Relaxed structures: amorphous SiO2/HfO2 with an oxide layer of 50% Ac and 50% Sm

Each slab has the added oxide between SiO2 below and HfO2 above. Learned potentials melted, quenched and relaxed it. DFT then relaxed only its middle, for up to 12 steps.

A slab (Ac4Hf24O108Si24Sm4), relaxed in r2SCAN:
164
Lattice="10.5 0 0 0 10.5 0 0 0 30" pbc="T T F"
O 5.556 5.339 5.494
O 2.915 6.08 5.521
O 3.831 10.454 5.533
O 4.749 7.971 5.614
O 6.627 9.704 5.637
O 1.243 9.675 5.768
O 7.293 3.114 6.046
Si 4.431 6.442 5.999
O 9.223 9.119 6.036
Si 5.069 9.499 6.073
O 1.045 4.351 6.154
O 0.517 7.113 6.153
Si 2.395 0.167 6.331
O 1.891 1.73 6.386
Si 1.555 5.878 6.41
O 9.864 2.401 6.457
Si 6.113 4.17 6.492
Si 0.204 8.68 6.544
Si 7.862 9.688 6.714
Si 0.844 2.901 6.891
Si 8.362 2.306 7.023
O 4.822 3.277 6.964
O 8.015 0.734 7.202
O 4.457 6.346 7.613
O 5.171 9.845 7.672
O 6.718 4.893 7.831
O 2.683 10.059 7.818
O 7.599 8.615 7.929
O 1.917 5.953 7.991
O 0.293 8.938 8.151
Si 4.509 2.993 8.544
O 8.348 3.036 8.494
O 0.941 3.118 8.504
O 3.85 1.557 8.743
Si 3.371 5.82 8.676
Si 4.021 10.445 8.653
Si 7.117 3.914 9.075
O 3.652 4.265 9.093
O 0.368 0.823 9.291
O 5.867 2.931 9.427
Si 7.877 8.624 9.531
Si 0.103 9.761 9.526
Si 0.6 2.301 9.872
O 8.501 7.177 9.944
O 9.032 9.695 9.933
O 3.651 6.666 10.009
O 4.174 9.961 10.153
O 6.561 9.009 10.369
O 7.552 4.453 10.499
O 9.806 2.893 10.642
O 1.119 9.206 10.655
O 1.757 2.238 11.012
Si 5.289 9.493 11.251
Si 8.832 3.931 11.409
Si 8.947 6.821 11.47
O 9.572 5.343 11.613
Si 3.67 6.934 11.596
O 2.118 7.102 12.004
O 4.55 8.237 11.976
Si 1.063 8.348 12.047
O 10.066 7.78 12.091
O 7.625 7.109 12.34
O 5.6 0.086 12.378
O 4.373 5.745 12.467
Si 1.772 2.494 12.635
O 8.151 3.154 12.647
Ac 5.578 2.6 12.816
O 3.224 2.929 13.132
O 0.722 3.664 13.068
O 1.357 9.164 13.363
O 1.192 1.283 13.587
Si 7.643 7.135 13.967
Sm 9.651 2.287 14.143
Si 4.804 5.953 14.069
O 6.027 6.995 14.267
O 8.55 5.946 14.487
O 5.178 4.473 14.582
O 7.951 8.616 14.598
Sm 2.074 4.665 14.729
O 3.495 6.498 14.821
O 5.771 1.659 14.93
Hf 1.29 10.194 15.044
Ac 5.526 9.709 15.054
O 9.776 0.369 15.297
O 3.124 9.634 15.617
O 10.417 3.526 15.755
O 0.472 8.655 16.089
O 1.322 5.956 16.343
Hf 9.012 9.234 16.303
Sm 9.613 5.747 16.413
O 2.662 3.415 16.511
Ac 5.2 3.204 16.737
O 5.197 7.821 16.72
Sm 2.713 7.682 16.8
O 7.356 10.375 16.941
O 8.221 7.43 17.049
O 1.5 0.889 17.1
Hf 0.978 2.848 17.336
O 7.492 4.717 17.273
Hf 6.438 6.685 17.625
O 4.875 5.332 18.2
O 10.174 4.465 18.295
O 9.34 9.465 18.381
O 4.182 1.664 18.48
O 9.371 1.896 18.523
O 3.567 9.183 18.595
Hf 2.617 0.426 18.755
Hf 7.902 0.38 18.778
Hf 8.277 3.802 18.934
O 6.828 2.282 18.987
O 1.166 7.685 19.071
O 1.542 2.552 19.31
O 6.158 7.455 19.439
O 6.279 10.377 19.876
O 7.069 4.923 19.991
Hf 10.36 8.809 20.005
O 1.145 0.007 20.06
Ac 0.908 5.546 20.093
Hf 4.864 8.841 20.105
Hf 5.213 1.765 20.174
Hf 5.21 5.444 20.178
Hf 10.472 1.728 20.27
O 4.326 3.624 20.631
O 3.88 0.235 20.683
O 9.1 0.18 20.65
O 9.437 3.512 20.691
O 3.932 7.058 20.712
O 9.543 7.129 20.693
O 5.247 1.867 22.332
O 10.497 1.867 22.334
O 5.248 5.369 22.334
O 10.499 5.367 22.337
O 0.001 8.862 22.339
O 5.249 8.865 22.335
O 2.721 1.875 22.528
O 7.97 1.866 22.526
O 2.719 5.378 22.53
O 7.971 5.37 22.53
O 2.721 8.873 22.53
O 7.972 8.867 22.53
Hf 3.836 0.123 22.816
Hf 9.086 0.118 22.817
Hf 3.836 3.626 22.816
Hf 9.086 3.618 22.817
Hf 3.838 7.124 22.819
Hf 9.09 7.119 22.822
Hf 1.25 1.873 23.918
Hf 6.498 1.866 23.917
Hf 1.25 5.374 23.922
Hf 6.501 5.368 23.919
Hf 1.253 8.871 23.923
Hf 6.502 8.867 23.919
O 2.397 0.125 24.341
O 5.203 0.121 24.291
O 7.646 0.117 24.341
O 10.455 0.123 24.292
O 2.397 3.625 24.342
O 5.204 3.622 24.291
O 7.646 3.615 24.34
O 10.454 3.624 24.292
O 2.402 7.126 24.349
O 5.209 7.119 24.293
O 7.651 7.119 24.347
O 10.459 7.118 24.297

A slab (Ac4Hf24O108Si24Sm4), relaxed in r2SCAN:
164
Lattice="10.5 0 0 0 10.5 0 0 0 29" pbc="T T F"
O 7.792 6.409 5.036
O 9.318 0.576 5.149
O 5.131 6.697 5.144
O 4.4 3.028 5.226
O 6.5 4.325 5.189
O 0.735 9.336 5.173
O 9.634 3.344 5.319
O 1.735 3.892 5.411
O 2.828 7.731 5.433
O 7.236 1.981 5.474
O 10.344 5.91 5.527
Si 6.416 5.857 5.61
Si 8.843 1.992 5.809
Si 5.953 2.95 5.79
O 9.013 8.357 5.789
Si 0.259 4.372 5.93
Si 9.833 9.723 5.886
Si 9.035 6.769 5.991
Si 2.049 9.017 6.031
Si 3.193 3.701 6.139
O 2.794 10.474 6.138
Si 3.943 6.858 6.246
O 3.531 5.275 6.62
O 6.294 5.914 7.24
O 3.059 2.506 7.261
O 9.304 1.963 7.378
O 5.747 2.725 7.38
Si 2.815 0.906 7.491
O 4.352 7.884 7.482
O 1.593 8.544 7.513
O 9.842 10.011 7.486
O 0.318 4.396 7.557
O 8.743 6.346 7.564
Si 10.226 0.905 8.212
O 1.346 0.961 8.182
Si 7.461 5.685 8.342
O 6.332 9.704 8.259
O 3.918 0.04 8.376
Si 4.831 9.129 8.427
O 1.324 6.366 8.603
O 7.516 4.09 8.659
Si 6.567 2.778 8.769
Si 1.605 7.856 8.928
O 7.417 1.409 8.977
Si 0.897 4.829 8.984
Si 7.083 10.424 9.538
O 2.257 4.183 9.599
O 6.81 6.483 9.63
O 9.946 1.147 9.767
O 4.144 5.983 9.95
O 4.921 8.472 9.913
O 5.469 2.769 9.976
O 8.254 9.434 10.002
O 10.26 4.859 10.132
O 2.231 8.64 10.072
Si 5.399 6.932 10.391
O 9.944 7.351 10.532
Si 2.995 5.12 10.771
O 6.119 0.324 10.858
Si 9.201 8.679 11.156
Si 10.452 0.751 11.27
Si 0.086 6.01 11.289
O 1.744 6.101 11.254
O 0.021 9.63 11.337
Si 5.808 1.955 11.359
Ac 3.179 10.348 11.531
O 1.368 1.312 11.686
O 7.194 2.619 11.847
O 3.661 4.47 12.048
O 5.533 7.072 11.973
O 9.197 1.024 12.248
O 4.679 1.717 12.441
O 8.337 8.475 12.461
O 10.104 5.802 12.758
Si 8.262 2.092 12.961
Ac 6.505 9.474 13.524
Sm 4.814 5.641 13.587
O 3.99 9.795 13.68
O 9.021 3.2 13.783
O 7.342 1.397 14.164
O 6.745 4.713 14.464
O 2.962 6.557 14.541
Ac 0.723 5.574 14.842
O 5.82 7.48 14.77
Ac 3.906 1.659 15.321
Hf 7.624 3.192 15.345
Sm 3.81 8.389 15.423
Sm 7.657 6.432 15.646
O 9.542 7.491 15.607
O 2.39 3.732 15.807
O 9.133 4.418 16.009
O 5.72 3.077 16.125
O 5.672 9.963 16.119
O 2.774 10.247 16.484
Sm 9.462 8.86 17.4
O 7.83 2.596 17.565
O 0.61 5.261 17.594
O 4.144 5.29 17.606
O 7.384 7.75 17.584
O 7.382 5.16 17.683
O 0.984 7.83 17.668
O 3.903 2.607 17.766
O 0.605 2.751 17.806
Hf 2.333 4.065 17.754
O 4.116 8.232 17.838
Hf 5.677 4.043 17.943
Hf 6.044 9.278 17.918
Hf 9.436 4.007 17.952
Hf 2.204 9.341 18.157
O 0.391 10.405 18.244
O 7.881 10.312 18.256
O 5.598 0.346 19.107
Hf 7.507 1.468 19.201
Hf 0.736 1.508 19.326
Hf 0.639 6.583 19.256
Hf 7.534 6.566 19.302
Hf 4.096 6.671 19.265
Hf 4.053 1.544 19.41
O 9.32 5.374 19.435
O 2.392 5.516 19.397
O 2.535 0.295 19.502
O 5.768 5.5 19.567
O 9.37 7.909 19.608
O 9.335 2.436 19.712
O 5.878 2.808 19.659
O 2.329 2.83 19.78
O 2.364 8.017 19.819
O 5.927 8.036 19.755
O 0.609 1.594 21.423
O 4.106 1.595 21.423
O 7.607 1.595 21.425
O 0.609 6.845 21.415
O 4.109 6.846 21.415
O 7.61 6.846 21.417
O 0.609 4.121 21.613
O 4.106 4.121 21.61
O 7.607 4.122 21.613
O 0.608 9.373 21.613
O 4.114 9.374 21.612
O 7.612 9.375 21.609
Hf 2.357 3.003 21.905
Hf 5.856 3.006 21.903
Hf 9.357 3.006 21.904
Hf 2.361 8.258 21.896
Hf 5.862 8.258 21.896
Hf 9.359 8.257 21.899
Hf 0.609 0.341 23.007
Hf 4.111 0.341 23.006
Hf 7.611 0.342 23.006
Hf 0.61 5.593 23
Hf 4.108 5.594 22.999
Hf 7.609 5.594 23
O 2.356 1.634 23.381
O 5.854 1.638 23.379
O 9.361 1.636 23.379
O 2.359 4.444 23.43
O 5.856 4.448 23.425
O 9.358 4.446 23.428
O 2.357 6.886 23.368
O 5.859 6.889 23.37
O 9.361 6.887 23.372
O 2.361 9.692 23.426
O 5.864 9.694 23.428
O 9.357 9.693 23.431

A slab (Ac4Hf24O108Si24Sm4), relaxed in r2SCAN:
164
Lattice="10.5 0 0 0 10.5 0 0 0 30" pbc="T T F"
O 3.676 7.601 5.424
O 5.307 5.463 5.639
O 3.082 10.198 5.558
O 2.122 2.226 5.721
O 2.661 4.949 5.714
O 0.123 4.007 5.916
O 5.762 9.239 5.931
Si 3.829 6.07 6.021
O 0.396 0.261 6.149
Si 4.127 9.036 6.103
O 7.866 4.524 6.173
O 7.292 7.121 6.164
O 8.358 9.813 6.228
Si 1.979 0.696 6.296
O 8.884 2.026 6.274
Si 1.704 3.715 6.277
Si 6.698 5.622 6.52
Si 9.169 3.607 6.598
Si 7.172 8.71 6.597
Si 9.377 0.523 6.726
O 3.804 6.419 7.604
O 4.008 9.13 7.72
O 2.336 0.606 7.891
O 1.901 3.538 7.88
O 6.119 5.39 8.072
O 9.402 3.874 8.183
O 7.287 8.563 8.231
O 9.405 0.626 8.353
O 8.967 6.445 8.467
Si 3.455 10.267 8.715
Si 4.685 5.792 8.795
Si 9.754 5.168 9.088
O 0.86 5.498 9.14
Si 8.414 7.812 9.141
O 4.608 0.813 9.238
Si 2.035 4.357 9.222
O 3.622 4.67 9.312
O 9.417 8.984 9.619
Si 8.89 0.059 9.781
O 7.264 0.159 9.969
O 2.675 9.793 10.032
O 4.918 6.565 10.205
Si 5.874 1.014 10.279
O 6.298 2.539 10.422
O 1.81 3.408 10.538
O 9.217 4.936 10.572
O 7.92 7.298 10.633
O 9.726 0.716 10.979
Sm 1.43 0.482 11.377
Si 4.086 6.293 11.587
O 2.746 7.183 11.606
O 5.305 0.468 11.758
O 0.064 7.077 11.802
Ac 7.698 3.74 11.884
O 3.742 4.732 11.929
Si 8.96 7.173 11.855
Si 2.62 3.578 11.953
O 3.269 2.085 12.134
Si 1.449 7.614 12.524
O 1.232 9.203 12.732
O 5.187 6.592 12.758
Si 4.546 1.31 12.912
O 8.551 8.472 12.928
O 8.342 6.129 13.028
O 1.541 3.914 13.08
O 5.583 2.539 13.343
O 9.42 3.271 13.357
O 0.799 1.447 13.592
Si 0.405 3.004 13.853
O 1.771 6.939 13.968
Si 8.146 7.381 14.106
O 4.029 0.603 14.227
Si 5.556 6.152 14.261
O 6.232 4.671 14.471
Ac 9.897 10.247 14.545
O 6.647 7.295 14.731
Si 5.538 3.187 14.844
O 4.37 6.332 15.293
O 9.118 7.544 15.318
O 0.599 3.508 15.42
O 4.1 3.406 15.506
Hf 2.893 7.819 15.491
O 1.102 8.721 15.82
O 9.023 1.818 15.885
O 6.3 2.191 15.865
Ac 0.195 5.968 16.207
O 4.26 9.053 16.23
O 7.759 9.934 16.213
O 0.6 0.563 16.682
Ac 3.776 1.029 16.685
O 2.413 6.633 16.915
Hf 7.573 1.182 17.044
Sm 6.215 8.439 17.037
Hf 0.016 2.503 17.105
Sm 4.041 4.928 17.25
Hf 0.655 9.354 17.643
O 2.013 2.506 17.825
O 10.043 4.355 17.863
O 5.923 0.141 18.129
O 5.84 6.062 18.05
O 10.156 7.606 18.107
O 5.156 3.144 18.297
O 2.378 9.695 18.481
O 8.973 1.945 18.553
O 9.467 9.901 18.808
O 2.476 4.821 18.893
O 6.158 8.293 19.315
Hf 2.278 2.953 19.748
Sm 9.361 4.804 19.921
O 3.7 1.455 19.97
Hf 6.027 6.393 19.962
Hf 9.53 8.082 19.986
O 0.83 1.433 20.144
Hf 5.659 2.874 20.105
O 8.117 6.695 20.077
Hf 5.978 10.08 20.115
Hf 9.25 0.742 20.217
O 7.094 1.375 20.275
Hf 2.382 10.411 20.328
O 0.448 6.707 20.412
O 4.091 6.723 20.366
O 7.101 4.244 20.487
Hf 2.295 5.967 20.46
O 4.018 3.916 20.823
O 0.89 4.104 20.813
O 0.548 9.404 20.805
O 4.137 9.501 20.825
O 7.921 9.486 20.789
O 2.37 0.184 22.427
O 5.87 0.187 22.421
O 9.361 0.186 22.423
O 2.372 5.435 22.431
O 5.874 5.438 22.433
O 9.363 5.436 22.435
O 2.374 2.907 22.62
O 5.871 2.909 22.625
O 9.369 2.91 22.623
O 2.373 8.156 22.622
O 5.876 8.156 22.625
O 9.372 8.156 22.622
Hf 0.622 4.023 22.912
Hf 4.123 4.023 22.913
Hf 7.62 4.026 22.916
Hf 0.621 9.271 22.908
Hf 4.125 9.27 22.906
Hf 7.622 9.272 22.907
Hf 2.372 1.434 24.01
Hf 5.87 1.432 24.009
Hf 9.368 1.435 24.009
Hf 2.373 6.686 24.014
Hf 5.874 6.685 24.019
Hf 9.371 6.687 24.018
O 0.615 0.139 24.379
O 4.124 0.136 24.379
O 7.617 0.139 24.381
O 0.623 2.579 24.432
O 4.119 2.579 24.439
O 7.62 2.581 24.439
O 0.623 5.389 24.386
O 4.122 5.389 24.388
O 7.619 5.389 24.397
O 0.623 7.832 24.437
O 4.123 7.831 24.437
O 7.625 7.834 24.441

A slab (Ac4Hf24O108Si24Sm4), relaxed in r2SCAN:
164
Lattice="10.5 0 0 0 10.5 0 0 0 30" pbc="T T F"
O 2.317 4.683 5.411
O 4.77 3.497 5.605
O 10.159 4.002 5.574
O 4.715 6.122 5.682
O 7.372 3.883 5.963
Si 3.841 4.795 6.004
O 1.594 2.268 6.185
Si 1.159 3.825 6.2
O 6.919 7.622 6.216
O 6.469 1.469 6.437
Si 6.066 3.047 6.488
Si 8.874 3.632 6.525
O 2.811 0.039 6.558
O 8.157 9.908 6.558
Si 5.41 7.195 6.692
O 8.982 2.022 6.819
O 4.389 8.449 6.76
O 9.612 7.793 6.972
Si 7.846 0.887 7.114
Si 8.081 8.376 7.099
Si 2.26 1.358 7.334
Si 3.17 9.232 7.451
O 3.602 4.779 7.603
O 1.856 8.238 7.617
O 1.033 4.197 7.787
O 8.996 4.578 7.848
O 3.384 2.216 8.146
O 5.712 3.369 8.06
Si 0.318 7.854 8.093
O 5.585 6.609 8.207
O 1.217 0.791 8.437
Si 4.162 3.597 8.545
O 7.768 0.681 8.7
Si 10.361 4.846 8.701
O 7.567 8.204 8.659
O 3.718 9.927 8.827
O 0.245 6.421 8.866
O 10.392 9.069 9.069
Si 6.409 7.397 9.363
Si 0.605 10.334 9.706
O 5.628 0.782 9.996
O 4.17 3.898 10.137
O 10.114 4.028 10.091
O 5.495 8.481 10.136
Si 4.739 9.921 10.103
Si 7.223 1.028 10.16
O 7.295 6.388 10.215
O 7.808 2.496 10.473
O 1.783 9.692 10.583
O 10.115 0.494 10.843
Si 8.946 3.415 11.193
O 7.661 0.007 11.337
Ac 1.747 3.043 11.405
O 4.051 10.086 11.547
Si 4.351 4.702 11.638
Si 7.172 5.885 11.731
O 8.06 4.576 11.821
O 2.889 5.297 11.817
O 5.557 5.758 11.82
Si 2.497 10.02 11.991
O 9.538 8.743 12.096
Si 9.097 10.284 12.057
O 9.894 2.71 12.247
O 10.422 6.239 12.272
O 1.969 0.902 12.587
O 4.688 3.537 12.724
O 7.771 6.937 12.797
Si 9.406 7.303 12.865
O 2.342 8.802 13.069
O 8.94 0.249 13.643
O 1.734 3.514 13.583
Ac 1.569 5.808 13.973
O 6.869 4.055 14.226
Si 5.226 4.003 14.257
Ac 0.375 1.893 14.522
O 9.733 7.429 14.465
O 4.601 5.47 14.588
Si 2.855 9.04 14.617
O 4.422 9.497 14.749
O 10.037 4.416 15.163
O 4.786 2.925 15.347
O 2.01 10.214 15.327
O 2.776 7.638 15.4
Sm 5.261 7.403 15.463
Hf 8.145 0.085 15.747
Hf 8.24 4.096 15.652
O 8.476 2.071 15.83
Sm 3.971 1.053 15.894
O 7.194 8.773 15.9
O 7.48 5.992 16.143
Hf 8.908 7.504 16.267
O 1.894 2.165 16.414
O 9.666 9.477 16.356
O 6.235 0.713 16.697
O 10.453 6.801 17.45
Ac 1.349 9.214 17.584
O 5.135 7.433 17.731
O 8.066 3.87 17.928
O 3.181 0.537 18.044
O 8.271 0.373 18.104
Hf 6.889 2.025 18.2
O 2.752 4.178 18.235
Hf 1.743 2.292 18.308
Sm 6.515 5.645 18.301
O 2.455 7.211 18.321
O 7.966 7.513 18.256
Sm 6.511 9.288 18.302
Hf 1.274 5.625 18.611
O 5.506 3.491 18.656
O 0.265 3.695 18.683
O 0.427 0.937 18.928
O 5.77 0.905 19.36
O 10.324 8.98 19.574
Hf 3.848 7.434 19.728
Hf 9.298 0.232 19.803
Hf 9.114 4.045 19.759
Hf 3.972 4.083 19.828
Hf 9.143 7.45 19.849
Hf 3.949 0.24 19.891
O 5.043 9.015 19.903
O 5.015 5.8 19.955
O 10.338 5.799 20.017
O 8.205 2.188 20.101
O 2.909 2.2 20.179
O 7.83 5.595 20.223
O 2.512 5.626 20.33
O 2.594 9.197 20.271
O 7.886 9.179 20.315
O 3.796 0.415 21.931
O 9.047 0.408 21.939
O 3.794 3.917 21.935
O 9.045 3.914 21.939
O 3.79 7.424 21.933
O 9.042 7.413 21.938
O 1.27 0.416 22.126
O 6.522 0.415 22.132
O 1.269 3.917 22.127
O 6.521 3.916 22.133
O 1.265 7.418 22.127
O 6.517 7.415 22.13
Hf 2.387 2.166 22.416
Hf 7.637 2.164 22.425
Hf 2.383 5.669 22.418
Hf 7.633 5.667 22.423
Hf 2.386 9.167 22.415
Hf 7.635 9.165 22.423
Hf 5.049 0.414 23.517
Hf 10.304 0.412 23.519
Hf 5.049 3.914 23.52
Hf 10.301 3.914 23.52
Hf 5.046 7.417 23.518
Hf 10.299 7.415 23.519
O 0.95 2.164 23.94
O 3.758 2.168 23.888
O 6.198 2.164 23.945
O 9.01 2.167 23.894
O 0.948 5.666 23.942
O 3.754 5.671 23.889
O 6.195 5.666 23.945
O 9.008 5.667 23.893
O 0.95 9.166 23.942
O 3.757 9.171 23.889
O 6.197 9.163 23.945
O 9.008 9.164 23.895

A slab (Ac4Hf24O108Si24Sm4), relaxed in r2SCAN:
164
Lattice="10.5 0 0 0 10.5 0 0 0 30" pbc="T T F"
O 1.498 8.148 5.323
O 9.318 9.075 5.425
O 4.139 8.991 5.453
O 3.448 6.298 5.743
O 6.758 9.815 5.692
Si 2.994 7.885 5.926
Si 0.307 8.926 6.114
O 0.81 10.486 6.217
Si 5.265 9.789 6.379
Si 8.231 9.89 6.351
O 5.073 0.924 6.553
O 8.931 0.849 6.743
O 4.364 3.748 6.784
O 0.397 2.699 6.995
Si 3.603 5.219 7.004
Si 0.012 1.104 7.106
Si 4.455 2.186 7.39
O 2.082 4.79 7.434
O 2.825 8.132 7.534
O 10.45 8.149 7.532
O 2.952 1.601 7.589
O 5.263 8.869 7.756
O 8.076 9.159 7.784
Si 1.056 3.74 8.104
O 4.382 6.175 8.111
O 8.307 6.559 8.203
Si 4.171 7.804 8.392
Si 9.045 8.014 8.362
O 0.596 0.721 8.604
O 5.297 2.321 8.789
Si 2.056 1.378 8.922
O 6.665 4.502 8.904
O 10.365 4.466 8.91
O 1.813 2.939 9.316
Si 7.568 5.759 9.444
Si 6.161 3.208 9.816
O 4 8.099 9.938
O 9.34 8.353 9.907
O 2.72 0.531 10.087
O 7.427 2.34 10.331
O 6.644 6.792 10.305
Si 10.062 4.436 10.481
O 8.654 5.252 10.572
O 9.006 0.354 10.965
O 9.909 2.906 10.96
O 5.251 3.582 11.107
Si 9.037 9.265 11.204
Si 8.663 1.914 11.293
O 0.673 5.275 11.299
Si 3.751 8.059 11.525
Si 2.71 0.478 11.714
O 2.706 6.882 11.849
Si 6.686 7.397 11.824
O 7.622 8.747 11.815
O 3.334 9.521 12.04
O 3.635 1.701 12.191
O 3.004 4.265 12.232
O 10.255 8.81 12.226
O 1.206 0.549 12.334
Si 1.976 5.496 12.303
O 5.174 7.798 12.278
Si 4.24 3.205 12.36
O 8.355 2.113 12.846
O 7.263 6.442 12.958
Si 0.417 9.956 13.297
Sm 9.609 6.637 13.469
O 1.236 5.681 13.703
O 4.987 3.286 13.775
O 8.873 4.526 13.916
O 1.589 9.247 14.14
Si 8.726 2.929 14.222
O 9.654 10.353 14.15
Sm 6.495 4.914 14.67
O 3.712 0.212 15.119
O 10.031 2.489 15.057
O 7.397 2.756 15.144
O 4.619 6.055 15.278
Ac 5.303 8.505 15.482
Si 2.365 9.843 15.48
O 10.024 6.775 15.551
Sm 5.354 1.772 15.765
Ac 0.689 4.529 15.858
O 7.183 6.802 15.851
O 6.574 0.01 16.022
O 2.958 8.513 16.231
Ac 9.24 0.451 16.407
O 1.301 0.032 16.46
O 5.582 3.943 16.986
Hf 8.68 6.782 17.035
Hf 4.348 5.483 17.131
O 2.693 4.363 17.158
O 9.252 4.881 17.208
O 9.256 8.71 17.328
O 4.976 7.445 17.926
Ac 2.064 8.949 18.512
O 0.72 2.416 18.848
O 7.431 2.243 18.888
O 4.061 2.28 18.887
O 4.236 10.002 19.027
O 0.105 10.399 18.996
O 7.233 4.884 19.087
O 0.839 4.989 19.057
O 7.397 10.096 19.068
Hf 2.358 3.543 19.231
Sm 9.281 3.699 19.154
O 4.181 4.909 19.166
O 7.755 7.473 19.19
Hf 5.803 3.406 19.276
Hf 5.825 8.799 19.331
Hf 9.167 9.023 19.364
O 0.016 7.617 19.613
O 2.523 7.237 20.266
Hf 4.001 0.879 20.561
Hf 7.504 0.991 20.613
Hf 0.587 1.084 20.578
Hf 0.768 6.129 20.628
Hf 7.351 6.057 20.624
Hf 4.049 6.116 20.742
O 5.657 7.343 20.727
O 9.281 2.044 20.816
O 5.751 2.065 20.833
O 2.347 2.166 20.783
O 9.273 5.224 20.98
O 2.224 10.163 20.973
O 2.376 4.775 21.112
O 5.78 4.751 21.135
O 5.777 10.021 21.097
O 9.131 9.964 21.153
O 0.524 0.733 22.76
O 4.009 0.726 22.755
O 7.528 0.728 22.76
O 0.525 5.983 22.755
O 4.025 5.979 22.758
O 7.507 5.981 22.76
O 4.018 3.449 22.942
O 7.513 3.455 22.948
O 0.524 8.706 22.947
O 4.022 8.702 22.949
O 0.519 3.46 22.958
O 7.525 8.706 22.957
Hf 2.272 4.573 23.239
Hf 5.764 4.575 23.243
Hf 9.266 4.571 23.24
Hf 2.272 9.823 23.241
Hf 5.771 9.817 23.239
Hf 9.275 9.824 23.247
Hf 0.52 1.987 24.344
Hf 4.016 1.986 24.336
Hf 7.516 1.989 24.338
Hf 0.524 7.239 24.338
Hf 4.021 7.235 24.342
Hf 7.52 7.235 24.344
O 2.268 0.695 24.716
O 5.766 0.695 24.703
O 9.274 0.696 24.718
O 2.273 5.946 24.71
O 5.766 5.943 24.721
O 9.269 5.945 24.706
O 2.273 3.137 24.767
O 5.763 3.135 24.767
O 9.262 3.136 24.766
O 2.271 8.387 24.768
O 5.77 8.385 24.769
O 9.276 8.385 24.77

A slab (Ac4Hf24O108Si24Sm4), relaxed in r2SCAN:
164
Lattice="10.5 0 0 0 10.5 0 0 0 30" pbc="T T F"
O 9.98 6.447 5.343
O 8.835 9.25 5.364
O 1.002 4.284 5.689
O 8.344 1.584 5.77
Si 9.176 7.733 5.981
O 4.013 0.08 6.144
O 3.7 4.014 6.106
O 8.813 4.104 6.084
O 5.351 8.254 6.137
O 2.123 1.965 6.21
Si 10.143 5.045 6.183
O 7.734 7.048 6.173
Si 8.335 0.041 6.293
O 6.27 3.27 6.355
Si 2.203 3.553 6.515
Si 7.845 2.907 6.606
O 1.362 9.98 6.568
O 6.756 10.362 6.632
O 5.545 5.747 6.725
Si 2.582 0.539 6.797
Si 5.262 9.753 6.761
Si 5.084 4.227 6.923
Si 6.294 7.138 6.854
O 10.095 8.07 7.278
O 9.394 0.018 7.548
Si 0.196 9.522 7.634
O 10.331 5.324 7.786
O 1.98 3.914 8.103
O 7.871 2.614 8.221
O 4.989 9.603 8.348
O 2.798 0.661 8.396
O 6.611 7.559 8.402
O 4.756 4.007 8.492
Si 0.583 4.335 8.832
O 10.26 2.956 9.005
O 0.914 9.46 9.082
Si 6.013 8.736 9.336
Si 8.788 2.628 9.552
Si 2.211 10.255 9.638
O 7.242 9.703 9.763
Si 4.335 3.879 10.021
O 0.854 5.262 10.102
O 8.838 1.178 10.242
O 3.133 9.235 10.394
O 2.961 3.109 10.477
O 8.382 3.763 10.672
O 4.158 5.352 10.679
O 5.6 7.967 10.689
O 5.554 3.097 10.783
Si 7.918 0.058 10.935
O 1.677 0.772 10.895
Si 2.654 1.92 11.536
Si 0.806 5.962 11.547
O 4.095 1.105 11.608
O 6.749 0.88 11.734
Si 5.503 1.85 11.794
O 0.907 7.526 11.796
O 10.421 2.853 12.035
Si 9.284 3.927 12.039
O 8.708 9.816 12.111
O 9.849 5.48 12.191
Si 3.585 5.621 12.163
Si 5.447 7.934 12.297
O 2.039 5.297 12.387
Sm 2.643 9.224 12.543
O 3.956 7.146 12.564
O 5.035 9.354 12.88
O 2.314 2.24 13.064
O 6.613 7.211 13.13
O 4.35 4.684 13.218
Sm 10.192 1.01 13.353
O 5.595 2.355 13.363
O 8.359 3.704 13.386
Ac 9.419 7.893 13.473
O 0.729 9.522 13.774
Si 5.073 3.658 14.147
O 3.272 0.133 14.584
Ac 6.43 10.384 14.686
Si 8.076 4.307 14.848
O 6.347 4.422 14.85
O 8.629 0.783 14.876
Hf 2.536 1.843 15.108
O 0.593 1.943 15.241
O 8.639 5.763 15.155
O 8.012 8.495 15.343
O 4.276 3.166 15.471
Sm 6.517 6.954 15.481
O 5.192 8.624 15.875
O 8.093 3.352 16.15
Ac 3.061 9.127 16.459
O 6.091 1.271 16.794
O 2.434 6.755 16.755
Hf 6.059 3.326 16.919
O 2.406 1.074 16.991
Ac 9.391 1.347 17.017
O 6.056 5.361 17.378
O 4.658 2.83 18.437
Sm 9.495 6.652 18.439
O 0.673 2.704 18.521
O 7.306 2.708 18.508
O 0.781 8.041 18.496
Hf 2.362 6.654 18.636
O 4.072 0.144 18.733
O 7.373 7.488 18.671
O 4.141 7.901 18.667
O 7.728 10.402 18.818
O 0.435 0.126 18.924
Hf 5.96 1.011 18.871
Hf 2.106 1.242 18.923
Hf 5.605 6.433 19.03
O 0.896 5.448 19.226
O 3.776 5.371 19.334
O 9.04 4.883 19.711
Hf 0.377 3.753 20.103
Hf 7.457 8.929 20.126
Hf 7.652 3.597 20.244
Hf 4.311 3.691 20.192
Hf 0.739 9.113 20.197
O 6.071 4.909 20.269
Hf 4.066 9.222 20.251
O 2.406 2.762 20.508
O 9.375 8.098 20.502
O 5.846 10.172 20.474
O 2.365 10.362 20.53
O 2.348 7.784 20.644
O 5.875 2.336 20.688
O 9.33 2.497 20.734
O 5.797 7.686 20.717
O 0.603 3.672 22.33
O 4.101 3.671 22.333
O 7.606 3.675 22.336
O 0.608 8.921 22.343
O 4.117 8.925 22.341
O 7.612 8.926 22.346
O 0.608 1.147 22.524
O 4.107 1.149 22.531
O 7.608 1.152 22.537
O 0.608 6.401 22.529
O 4.107 6.401 22.528
O 7.607 6.402 22.535
Hf 2.357 2.266 22.815
Hf 5.857 2.267 22.822
Hf 9.359 2.267 22.818
Hf 2.358 7.517 22.823
Hf 5.859 7.518 22.827
Hf 9.359 7.52 22.828
Hf 0.605 4.93 23.913
Hf 4.104 4.931 23.915
Hf 7.606 4.932 23.919
Hf 0.61 10.185 23.92
Hf 4.109 10.183 23.922
Hf 7.609 10.184 23.927
O 2.356 0.834 24.346
O 9.363 0.835 24.348
O 2.354 3.641 24.283
O 5.855 3.641 24.289
O 9.356 3.643 24.287
O 2.356 6.081 24.344
O 9.358 6.082 24.348
O 2.361 8.892 24.292
O 5.859 8.894 24.297
O 9.36 8.893 24.3
O 5.856 0.834 24.351
O 5.853 6.08 24.351
